Relaxed structures: W3Rh on amorphous ZrO2

The learned potential PET-MAD made the oxide and the electrode by melting and quenching. DFT then relaxed the atoms toward forces of 0.1 eV/Å.

A periodic stack of oxide and electrode (O84Rh20W59Zr42), relaxed in r2SCAN:
205
Lattice="10.5 0 0 0 10.5 0 0 0 26.5635" pbc="T T T"
O 8.762 1.231 0.014
Zr 3.627 2.53 0
O 6.75 5.585 0.096
O 3.25 7.567 0.211
Zr 1.194 6.499 0.356
Zr 9.476 9.71 0.847
O 3.453 0.571 0.939
Zr 10.106 2.756 0.906
O 8.075 7.948 0.987
O 0.62 4.663 1.074
O 0.419 0.796 1.179
Zr 6.908 1.481 1.155
O 5.344 3.051 1.297
O 0.323 8.137 1.312
O 8.111 3.241 1.542
O 5.21 8.804 1.644
O 4.969 5.991 1.906
O 7.829 10.295 1.939
O 2.698 2.852 1.972
Zr 6.84 4.84 2.009
O 2.174 6.414 2.281
Zr 2.045 0.573 2.443
O 2.616 9.126 2.497
Zr 7.054 8.446 2.586
Zr 3.949 7.581 2.843
O 10.482 2.924 2.941
Zr 1.434 4.5 3.044
O 7.618 6.382 3.022
O 6.015 1.342 3.126
Zr 4.443 2.836 3.285
Zr 0.97 8.025 3.377
O 0.083 6.101 3.617
O 0.502 10.1 3.58
O 5.984 4.205 3.737
O 8.891 8.481 3.673
O 3.124 1.318 4.039
O 3.247 4.397 4.054
O 5.607 7.91 4.129
O 8.618 1.204 4.241
Zr 8.941 6.584 4.616
O 2.678 7.626 4.58
O 8.472 4.575 4.745
Zr 9.627 2.936 4.866
O 0.892 3.96 5.026
Zr 6.688 1.108 5.052
Zr 9.63 10.02 5.106
O 5.138 2.497 5.399
O 0.091 8.143 5.429
O 7.583 9.674 5.537
O 5.136 10.301 5.628
Zr 6.363 4.401 5.762
Zr 3.468 0.922 6.016
Zr 2.679 4.511 6.059
O 7.339 6.582 6.141
Zr 5.94 8.359 6.136
O 2.036 10.107 6.096
O 10.266 1.325 6.158
O 7.626 2.689 6.222
O 4.618 5.182 6.393
Zr 2.049 8.191 6.548
O 1.53 6.124 6.621
O 2.706 2.639 6.685
O 4.141 8.119 7.062
Rh 7.54 10.019 7.691
W 9.632 1.339 7.95
W 8.162 6.043 8.018
W 7.991 3.454 8.161
W 0.388 6.032 8.236
Rh 2.084 3.079 8.634
Rh 3.935 5.645 8.578
Rh 10.021 8.976 8.791
W 4.228 8.554 9.059
W 5.759 0.543 9.249
W 10.152 3.856 9.458
W 7.518 8.203 9.465
W 6.221 5.61 9.57
Rh 0.574 0.989 9.76
W 1.789 8.147 9.821
W 3.224 0.379 9.864
Rh 6.436 2.901 9.944
W 4.044 3.561 10.001
W 8.322 0.157 10.163
W 1.923 5.563 10.197
W 9.67 6.788 10.531
W 8.222 4.716 11.068
W 1.663 2.869 11.216
W 4.287 6.987 11.178
W 5.66 9.571 11.314
W 0.115 9.422 11.408
Rh 6.877 6.983 11.69
W 4.33 1.753 11.908
W 9.685 1.634 12.02
W 6.935 1.618 12.078
W 3.166 9.273 12.117
Rh 5.838 4.245 12.306
W 3.069 4.625 12.362
W 0.088 4.687 12.38
W 8.083 9.424 12.443
Rh 1.66 0.736 12.475
W 1.479 7.104 12.521
Rh 9.396 7.273 13.096
Rh 8.292 3.428 13.364
Rh 5.513 8.113 13.658
W 5.457 0.229 14.035
W 7.344 5.987 13.971
W 0.448 2.714 14.129
W 0.142 9.635 14.138
W 3.573 2.897 14.203
W 8.523 0.821 14.303
W 4.594 5.712 14.259
W 3.026 8.048 14.515
W 6.213 2.761 14.726
W 2.613 0.486 14.78
Rh 9.667 5.084 14.846
W 1.973 5.181 14.841
W 7.577 8.638 15.052
W 0.327 7.353 15.408
W 8.783 2.829 16.045
Rh 6.939 4.852 16.113
W 4.611 9.385 16.222
W 0.174 1.046 16.299
W 7.019 0.513 16.36
W 5.721 7.057 16.416
W 4.434 1.753 16.462
Rh 1.995 2.901 16.498
Rh 4.28 4.379 16.453
W 1.713 9.292 16.702
Rh 8.626 6.831 16.844
W 2.899 6.649 16.952
W 9.276 9.34 16.985
W 0.425 5.157 17.112
W 6.424 2.914 17.789
Rh 2.745 0.663 17.972
W 8.605 4.48 18.063
W 0.721 7.563 18.233
W 6.879 8.638 18.163
W 5.415 0.252 18.425
W 8.335 1.226 18.44
W 0.068 2.817 18.457
W 2.495 4.543 18.49
Rh 3.714 8.6 18.557
Rh 0.261 10.481 18.761
O 6.296 3.53 19.673
O 4.339 5.204 19.936
O 8.344 5.075 19.968
O 7.1 7.991 19.983
O 3.002 2.26 20.197
Zr 6.228 6.026 20.188
O 0.827 7.305 20.285
Zr 10.45 5.412 20.39
O 5.133 0.843 20.47
O 7.935 1.286 20.493
O 1.92 4.852 20.481
Zr 3.145 0.031 20.648
O 10.303 3.207 20.648
O 1.035 0.504 20.739
Zr 3.116 6.8 20.655
Zr 4.768 3.011 20.902
Zr 6.876 10.026 20.917
Zr 8.061 3.219 21.046
Zr 0.261 9.159 21.033
O 5.104 7.142 21.508
Zr 1.651 2.793 21.643
O 8.799 9.492 21.567
O 2.45 8.827 21.698
O 6.573 4.803 21.822
O 3.532 3.743 22.289
O 10.018 5.803 22.289
O 6.034 2.433 22.482
O 5.654 9.785 22.581
O 2.474 1.188 22.675
O 2.83 6.375 22.687
O 8.679 3.332 23.004
O 0.214 8.594 23.06
O 1.198 3.819 23.418
Zr 5.509 7.881 23.405
Zr 8.94 9.479 23.644
Zr 2.026 7.989 23.726
O 7.597 0.483 23.834
Zr 6.412 4.258 23.815
O 7.546 7.97 23.751
O 10.26 0.718 23.961
Zr 2.999 4.726 24.006
Zr 10.01 5.082 24.145
Zr 5.645 1.213 24.188
O 5.022 5.758 24.227
O 7.943 5.438 24.348
O 3.889 8.592 24.271
Zr 1.768 0.79 24.53
Zr 8.811 2.026 24.581
O 4.519 3.111 24.675
O 1.54 6.218 24.803
O 3.838 0.648 25.005
O 6.918 2.676 25.069
O 1.766 9.441 25.257
O 9.818 3.5 25.539
O 9.135 9.03 25.593
Zr 7.905 7.123 25.702
O 5.787 7.906 25.669
O 1.781 2.29 25.849
O 9.825 6.382 25.814
O 3.294 4.765 26.174
O 5.919 0.475 26.257
Zr 4.753 6.199 26.445
Zr 4.185 9.449 26.363

A periodic stack of oxide and electrode (O84Rh20W59Zr42), relaxed in r2SCAN:
205
Lattice="10.5 0 0 0 10.5 0 0 0 26.5251" pbc="T T T"
Zr 6.965 5.968 0.287
Zr 7.248 1.225 0.382
Zr 2.164 3.565 0.51
O 3.028 1.666 0.63
Zr 9.5 3.678 0.776
O 0.663 5.049 1.145
Zr 9.278 9.165 1.125
O 3.209 6.956 1.178
O 0.32 7.566 1.408
Zr 2.112 8.819 1.526
O 0.473 2.523 1.616
O 8.652 5.462 1.632
O 7.816 3.069 1.652
O 0.489 10.118 1.934
O 8.297 0.293 2.044
O 5.844 1.389 1.957
O 5.908 5.492 2.052
O 3.412 3.778 2.169
O 3.651 10.11 2.229
Zr 3.938 1.694 2.569
Zr 3.843 5.767 2.673
O 8.594 7.905 2.669
Zr 10.389 6.266 2.915
Zr 0.264 1.213 3.161
Zr 7.429 4.561 3.197
O 6.196 9.42 3.373
O 2.274 8.352 3.467
Zr 7.068 0.896 3.734
O 2.22 1.375 3.7
O 1.877 5.722 3.779
O 8.966 1.9 4.013
O 6.502 3.026 4.029
O 9.302 4.993 4.048
O 4.427 7.146 4.045
Zr 4.217 9.29 4.024
Zr 7.466 8.195 4.296
O 4.799 0.965 4.353
O 4.248 4.59 4.705
O 7.012 6.109 4.663
O 10.354 7.504 4.655
O 8.231 9.921 4.909
O 0.287 0.201 5.086
O 0.79 2.887 5.168
Zr 1.828 7.52 5.352
Zr 2.194 4.367 5.485
O 2.937 9.492 5.61
Zr 5.282 2.862 5.711
Zr 5.233 6.234 5.84
O 5.695 8.357 5.757
Zr 2.073 0.879 5.904
Zr 9.505 2.253 5.959
O 6.746 1.482 6.107
O 3.232 2.638 6.146
O 0.781 5.654 6.13
Zr 9.325 5.837 6.08
O 8.709 3.978 6.421
O 3.189 6.24 6.411
O 8.408 7.668 6.419
Zr 9.733 9.381 6.355
O 6.043 4.514 6.719
O 0.896 8.29 7.03
O 9.204 0.696 7.26
W 5.698 9.024 7.596
W 6.078 1.051 7.963
W 3.312 2.721 8.238
W 0.468 1.142 8.447
Rh 9.605 3.926 8.38
W 7.724 7.792 8.416
W 3.39 5.636 8.5
W 3.557 0.192 8.616
W 5.826 3.953 8.634
Rh 3.801 8.036 8.824
W 1.164 9.271 8.823
W 8.239 10.361 8.831
Rh 0.051 6.754 8.94
W 1.328 4.445 9.432
W 7.992 5.356 9.615
W 7.787 2.287 9.776
W 5.53 6.325 10.192
W 5.813 9.177 10.315
Rh 1.995 2.004 10.448
W 4.903 1.595 10.481
W 3.945 4.016 10.707
W 9.985 0.471 10.799
W 8.371 8.26 10.852
W 3.099 9.521 10.911
W 10.074 3.255 11.019
W 2.674 6.588 10.993
W 10.028 6.011 11.181
Rh 0.593 8.608 11.347
W 6.739 3.851 11.451
Rh 7.197 0.403 11.577
W 1.732 4.351 12.308
Rh 7.392 6.169 12.341
W 1.641 0.418 12.546
W 4.712 7.574 12.505
Rh 3.253 2.334 12.722
Rh 8.517 2.267 12.803
W 4.725 10.309 12.754
W 4.825 5 13.067
Rh 6.975 8.68 13.11
Rh 1.079 6.619 13.244
W 9.384 10.358 13.227
W 5.668 2.304 13.268
Rh 9.554 4.663 13.313
W 9.339 7.638 13.411
W 2.409 8.653 13.629
W 0.592 2.538 13.847
W 7.341 4.037 14.535
W 6.746 0.222 14.601
W 6.213 6.601 14.81
W 3.278 6.365 14.9
W 3.392 0.854 15.036
W 3.136 3.579 15.014
Rh 4.837 8.871 15.004
Rh 0.845 10.462 15.066
W 0.819 4.945 15.262
W 9.008 1.571 15.444
Rh 8.665 9.001 15.439
W 8.781 6.09 15.464
Rh 5.839 2.174 15.836
W 0.512 7.654 15.819
W 5.159 4.676 16.407
W 2.741 9.037 16.418
W 0.786 2.547 16.602
W 6.667 8.416 16.836
W 8.255 3.529 17.01
W 4.305 6.999 17.21
W 10.27 10.143 17.332
W 7.626 0.627 17.371
Rh 3.764 2.586 17.416
W 4.926 10.348 17.406
W 2.309 5.132 17.465
Rh 10.039 5.584 17.593
Rh 7.098 5.934 17.555
W 2.092 0.589 17.82
W 9.006 7.915 18.014
Rh 1.503 7.837 18.2
W 6.236 2.645 18.328
W 9.653 1.745 18.752
W 1.895 2.846 18.984
O 5.062 10.04 19.338
O 1.323 4.861 19.471
O 8.698 8.515 19.827
Zr 6.544 8.635 19.902
Zr 3.177 9.909 20.118
O 6.192 3.185 20.193
Zr 0.069 9.466 20.153
O 9.066 3.329 20.434
Zr 2.569 6.281 20.352
O 1.913 8.194 20.43
O 9.47 0.723 20.552
O 2.369 2.921 20.901
O 9.975 6.282 20.949
O 4.264 5.474 21.05
Zr 0.115 4.417 21.165
O 7.014 7.029 21.199
O 6.904 10.268 21.211
O 1.544 0.027 21.344
Zr 4.435 3.359 21.309
O 3.948 0.909 21.447
O 4.841 8.56 21.442
Zr 7.504 3.43 21.807
O 1.743 5.565 22.155
Zr 8.515 0.21 22.302
O 9.642 8.996 22.327
Zr 8.829 6.925 22.413
Zr 2.102 1.451 22.639
Zr 5.483 6.827 22.6
O 5.854 2.229 22.661
O 6.047 4.655 22.652
Zr 5.264 10.335 22.672
O 8.937 4.714 22.778
O 0.753 3.246 22.884
O 8.538 2.122 23.003
O 3.492 3.29 23.165
O 0.599 0.592 23.741
O 7.188 7.188 23.75
O 7.074 10.217 23.73
O 2.399 8.342 23.834
Zr 2.234 4.752 23.94
O 4.069 5.96 23.921
O 3.651 0.646 23.992
O 10.118 7.117 24.024
O 5.027 8.626 24.035
Zr 0.646 9.047 23.985
Zr 9.673 3.303 24.27
Zr 5.254 3.562 24.457
Zr 6.898 8.748 25.226
Zr 3.6 7.477 25.315
O 0.956 3.519 25.359
O 1.845 6.212 25.392
O 6.539 4.613 25.515
O 5.672 1.986 25.635
O 3.552 4.008 25.637
O 9.298 4.932 25.591
Zr 4.131 0.481 25.93
O 8.84 2.314 25.872
O 0.265 8.803 25.934
Zr 10.435 6.617 26.026
O 8.311 10.093 26.104
O 5.608 7.293 26.18
O 3.07 9.261 26.269
O 8.325 7.527 26.389
O 5.834 10.079 26.419

A periodic stack of oxide and electrode (O84Rh20W59Zr42), relaxed in r2SCAN:
205
Lattice="10.5 0 0 0 10.5 0 0 0 26.0299" pbc="T T T"
O 2.401 2.264 0.066
O 5.212 5.412 0.069
Zr 7.172 9.62 0.126
Zr 6.955 2.238 0.234
O 8.884 3.443 0.258
O 1.196 8.264 0.632
O 0.418 0.862 0.908
O 8.174 0.786 1.033
O 2.361 5.63 0.996
O 9.162 9.008 1.023
O 5.625 0.438 1.131
O 7.618 5.966 1.237
Zr 5.526 6.925 1.406
O 2.98 10.486 1.426
O 0.708 3.417 1.728
O 10.212 5.974 1.716
O 4.1 8.27 1.814
O 6.849 3.225 2.028
O 6.8 8.517 2.008
Zr 2.09 1.775 2.193
O 3.433 3.582 2.254
Zr 9.003 4.119 2.277
Zr 9.554 0.163 2.401
Zr 8.767 7.389 2.381
Zr 2.007 8.744 2.412
Zr 1.743 4.991 2.885
Zr 4.942 9.943 2.886
O 1.148 0.173 3.224
O 9.348 2.192 3.198
Zr 5.248 2.76 3.222
O 5.409 6.154 3.181
O 10.407 8.568 3.176
O 3.775 1.232 3.409
O 2.015 6.971 3.441
O 8.064 5.367 3.577
O 6.187 0.983 3.833
O 10.444 4.514 3.967
O 3.287 9.299 4.075
O 8.684 10.213 4.159
O 1.752 2.457 4.359
O 5.941 8.94 4.513
O 8.458 7.533 4.556
O 2.622 5.04 4.849
Zr 6.182 6.913 4.813
O 5.381 3.675 4.884
Zr 10.282 2.472 5.006
Zr 2.313 0.329 5.07
Zr 9.19 5.593 5.284
Zr 10.009 8.92 5.308
Zr 7.074 10.461 5.361
Zr 2.575 7.041 5.494
O 0.249 0.61 5.69
O 0.275 6.829 5.792
O 4.504 6.945 5.811
O 8.697 3.62 5.872
O 1.601 8.951 5.913
O 3.44 1.556 6.231
Zr 2.863 3.559 6.19
O 7.183 5.717 6.269
O 7.152 1.629 6.518
O 0.721 3.692 6.491
Zr 6.575 3.624 6.62
O 8.538 9.517 6.586
O 4.621 3.634 7.338
Rh 5.381 9.485 7.315
W 9.632 3.692 7.847
W 0.003 6.802 7.834
W 3.375 0.691 8.049
Rh 0.205 0.939 7.966
W 1.788 9.232 8.012
W 7.935 6.124 8.166
W 9.406 9.086 8.339
W 7.609 1.337 8.514
Rh 1.565 3.489 8.567
W 2.34 6.018 8.854
W 3.963 8.067 8.857
W 6.829 8.296 9.031
W 4.806 2.842 9.181
Rh 5.092 5.54 9.22
W 7.266 3.864 9.435
W 5.465 0.155 9.621
W 9.588 2.139 9.987
W 10.106 5.102 9.957
W 2.14 1.623 10.085
W 1.295 7.804 10.264
W 9.219 7.576 10.539
Rh 0.353 10.319 10.496
Rh 2.967 4.178 10.649
W 3.244 9.743 10.738
W 8.18 10.041 10.658
W 7.062 6.168 10.914
W 6.798 1.816 11.145
W 4.003 6.731 11.169
Rh 5.764 8.513 11.441
Rh 4.098 1.93 11.693
Rh 5.446 4.253 11.722
W 8.325 3.796 11.792
Rh 0.617 3.371 11.956
W 1.533 6.005 12.111
W 9.528 1.213 12.631
W 1.823 0.658 12.748
Rh 9.63 5.886 12.707
W 10.127 8.843 12.804
W 2.29 8.544 12.852
Rh 7.757 7.672 13.014
W 4.688 10.408 12.992
W 7.395 10.229 13.142
W 3.012 3.887 13.239
W 7.024 5.281 13.64
W 6.55 2.435 13.748
Rh 3.354 6.366 13.984
W 9.357 3.666 14.116
W 5.308 8.024 14.114
W 1.058 2.277 14.528
W 3.848 1.825 14.66
Rh 1.138 4.985 14.792
Rh 5.008 4.404 14.964
W 0.457 10.146 14.959
W 1.03 7.57 15.051
W 3.186 9.501 15.187
W 8.548 1.355 15.295
Rh 8.588 9.003 15.321
W 9.297 6.208 15.393
W 6.02 10.238 15.409
W 7.524 4.135 15.987
W 6.917 7.108 16.04
W 2.788 3.516 16.385
W 3.401 6.268 16.507
Rh 5.885 2.233 16.553
W 10.251 3.509 16.645
W 1.674 1.077 16.817
W 4.117 0.58 17.153
Rh 4.775 8.318 17.185
W 9.508 0.214 17.445
W 1.805 8.805 17.405
W 5.558 5.045 17.477
W 0.993 5.814 17.485
W 9.837 8.098 17.594
W 7.166 9.793 17.767
W 8.749 5.36 17.921
W 8.091 2.372 17.96
Rh 6.995 7.109 18.562
Rh 0.3 2.204 18.674
O 4.091 0.749 19.108
O 5.158 4.599 19.387
O 1.485 5.452 19.438
O 2.149 9.099 19.397
Zr 3.51 5.835 19.516
Zr 4.197 9.179 19.598
O 9.959 8.267 19.726
O 7.316 2.63 19.832
O 6.464 9.962 19.784
Zr 0.459 10.174 20.044
O 9.162 4.906 20.094
Zr 5.699 1.403 20.24
Zr 7.096 4.664 20.283
O 1.25 1.575 20.513
O 4.347 7.394 20.463
Zr 0.041 6.472 20.631
Zr 8.009 8.64 20.608
O 6.793 6.775 20.8
Zr 10.499 3.165 21.266
O 4.322 2.443 21.364
O 4.401 10.32 21.42
O 9.26 10.265 21.374
O 3.614 5.329 21.641
O 1.606 7.082 21.812
O 9.139 7.365 21.909
Zr 2.744 1.276 21.972
O 6.077 4.39 22.035
O 1.712 9.952 21.961
O 0.275 4.966 22.107
O 6.538 1.27 22.233
Zr 5.313 6.475 22.196
O 9.071 2.485 22.315
O 1.689 2.93 22.585
O 7.184 9.095 22.586
Zr 2.133 5.018 22.984
O 4.312 8.117 23.028
Zr 8.484 0.72 23.055
Zr 2.218 8.381 23.238
Zr 5.451 9.975 23.168
Zr 5.386 2.929 23.277
O 6.931 6.337 23.516
O 4.105 1.17 23.669
Zr 8.607 7.7 23.796
O 3.849 4.108 23.99
O 0.277 8.073 24.245
O 10.194 1.219 24.431
O 2.345 6.541 24.364
O 8.815 9.623 24.545
O 6.937 0.787 24.646
O 6.878 3.568 24.588
O 2.165 9.981 24.707
O 1.198 4.38 25.005
O 9.292 6.096 24.959
O 5.096 9.56 25.115
Zr 7.339 5.437 25.311
Zr 0.242 9.843 25.422
O 7.115 7.729 25.488
Zr 0.279 2.699 25.721
Zr 3.911 0.591 25.756
Zr 0.763 6.435 25.761
O 4.899 2.513 25.91
Zr 3.466 4.164 26.016

A periodic stack of oxide and electrode (O84Rh20W59Zr42), relaxed in r2SCAN:
205
Lattice="10.5 0 0 0 10.5 0 0 0 26.3358" pbc="T T T"
O 6 3.82 0.042
Zr 7.067 8.762 -0.002
Zr 7.574 5.276 0.126
O 7.995 0.086 0.252
Zr 6.604 1.836 0.333
O 8.514 3.136 0.294
Zr 3.928 6.369 0.436
Zr 3.832 9.907 0.501
O 10.276 1.348 1.076
O 8.174 7.263 1.186
O 0.367 3.805 1.397
O 2.892 4.963 1.402
O 3.288 8.118 1.549
O 10.245 9.168 1.454
O 4.943 1.258 1.642
O 2.51 0.52 1.652
O 5.668 9.161 1.702
O 0.275 6.665 1.793
O 7.804 4.671 2.15
O 5.153 6.284 2.177
O 7.393 1.754 2.269
Zr 9.112 2.946 2.331
Zr 0.679 0.183 2.6
Zr 1.344 5.178 2.643
Zr 9.247 7.803 2.879
Zr 3.565 2.031 3.008
Zr 6.401 0.043 3.111
O 8.134 9.486 3.335
Zr 6.341 5.202 3.437
Zr 4.2 7.758 3.387
O 9.93 1.464 3.659
O 4.963 3.612 3.826
O 10.246 4.144 3.795
O 2.643 6.404 3.815
O 1.992 1.203 4.003
O 2.369 3.724 4.056
O 0.107 9.272 4.13
O 7.717 6.675 4.165
O 4.742 1.031 4.277
O 10.335 6.691 4.419
O 5.563 8.99 4.396
O 2.941 8.907 4.71
O 7.375 1.036 4.809
O 7.387 4.04 4.822
O 5.102 6.308 4.881
Zr 0.793 2.621 5.053
Zr 8.993 10.378 5.198
Zr 9.051 5.275 5.316
Zr 1.281 7.869 5.347
Zr 6.075 2.537 5.398
Zr 3.504 4.898 5.369
O 9.633 3.419 6.011
Zr 6.573 7.624 5.954
Zr 4.154 10.101 6.009
O 10.487 0.973 6.145
O 8.02 8.956 6.156
O 2.271 6.259 6.255
O 4.895 3.864 6.489
O 5.474 1.056 6.697
O 7.653 6.073 6.878
O 5.131 8.675 6.894
W 9.111 2.212 7.469
Rh 1.944 3.028 7.688
W 1.593 6.032 8.046
W 0.664 0.702 8.079
W 9.217 6.016 8.236
W 0.294 8.339 8.183
Rh 8.352 10.27 8.297
Rh 2.82 10.081 8.376
W 4.719 3.961 8.503
W 6.053 1.163 8.586
Rh 7.506 3.544 8.795
W 6.51 5.979 8.844
Rh 5.973 8.798 8.826
W 10.395 3.936 8.983
Rh 4.058 6.568 9.211
W 3.651 1.815 9.382
W 8.376 8.02 9.575
W 2.142 8.104 9.924
Rh 2.501 4.44 9.983
W 9.151 1.695 10.083
W 10.423 9.819 10.337
Rh 1.26 1.959 10.514
W 0.072 6.503 10.612
W 6.183 2.619 10.768
W 4.917 10.216 10.835
W 7.466 10.309 10.93
W 8.103 5.134 10.964
W 6.263 7.383 11.078
W 4.826 5.123 11.261
Rh 10.419 4.022 11.532
W 2.487 0.104 11.725
Rh 3.773 7.678 11.735
Rh 3.718 2.63 11.86
W 2.188 5.526 12.198
W 8.967 8.18 12.171
Rh 8.264 2.225 12.414
Rh 1.126 8.411 12.437
W 0.03 0.559 12.764
W 5.705 1.092 12.968
W 6.203 3.867 13.164
Rh 10.409 6.139 13.309
Rh 7.599 6.284 13.405
W 6.289 8.765 13.36
Rh 1.197 3.229 13.601
W 3.832 9.351 13.622
W 4.959 6.492 13.806
W 8.992 4.098 13.942
W 8.221 10.411 13.881
W 3.61 4.26 13.992
W 2.964 1.519 14.171
W 2.12 7.001 14.477
W 9.947 8.602 14.786
W 1.647 9.858 14.755
W 7.451 2.244 14.981
W 5.671 0.217 15.409
W 10.402 1.454 15.508
W 6.45 5.033 15.583
Rh 4.97 2.761 15.729
W 0.947 4.71 15.702
W 9.168 6.2 15.672
W 6.975 7.861 15.791
W 4.263 8.257 15.99
Rh 3.695 5.54 16.201
W 8.312 0.062 16.555
W 3.226 0.186 16.629
W 2.578 2.943 16.66
W 8.899 3.776 16.753
W 1.786 7.523 16.951
W 9.409 8.112 17.391
W 0.673 9.924 17.397
W 6.923 2.226 17.631
W 5.572 9.935 17.815
W 0.417 2.752 17.87
W 7.367 5.675 18.042
W 5.092 6.897 18.05
W 5.12 4.19 18.083
Rh 10.427 5.701 18.103
W 2.421 4.963 18.334
Rh 7.392 8.457 18.547
O 0.796 10.198 19.315
O 7.312 1.969 19.571
O 0.261 2.434 19.797
Zr 0.581 8.082 19.921
O 5.363 10.378 19.864
O 7.717 5.521 20.029
O 5.017 7.556 19.957
O 5.021 3.666 20.086
O 2.732 1.063 20.257
O 0.143 6.15 20.288
Zr 7.442 0.039 20.408
Zr 7.081 3.686 20.549
O 2.501 4.704 20.484
O 2.545 8.291 20.723
Zr 0.362 4.212 20.876
Zr 6.99 7.208 20.923
Zr 3.616 6.527 20.952
Zr 3.749 10.027 21.05
Zr 0.629 0.7 21.066
Zr 3.435 2.81 21.076
O 9.098 1.016 21.34
O 10.247 9.13 21.433
O 8.953 3.818 21.716
O 7.576 8.935 21.685
O 1.463 2.472 22.093
O 5.443 6.369 22.13
O 6.672 0.665 22.292
O 4.07 1.244 22.379
O 6.496 3.32 22.443
O 8.392 6.74 22.56
O 1.856 10.346 22.622
O 0.607 5.074 22.832
O 4.438 9.126 22.837
O 3.621 3.885 22.901
Zr 8.268 1.845 23.047
O 3.034 6.932 23.006
Zr 9.094 8.66 23.142
Zr 9.109 5.103 23.502
O 0.39 7.829 23.715
O 9.133 0.123 23.912
Zr 5.369 0.338 23.856
Zr 2.217 8.76 23.941
Zr 2.461 1.753 23.951
Zr 2.291 5.22 23.983
Zr 5.19 7.326 23.982
O 9.426 3.119 24.163
Zr 5.482 3.76 24.193
O 6.635 8.759 24.273
O 7.224 5 24.415
O 6.852 1.865 24.583
O 4.385 2.146 24.767
O 4.309 5.454 24.835
O 3.211 0.002 24.861
O 0.75 1.25 25.047
O 1.828 3.512 24.993
O 3.875 8.137 25.36
O 9.027 8.457 25.369
O 9.548 5.578 25.526
O 1.89 6.392 25.621
O 1.19 9.108 25.742
Zr 0.047 2.984 25.896
O 5.602 10.441 25.888
Zr 9.943 10.36 25.902
O 6.066 6.84 26.009
Zr 0.142 7.341 26.198
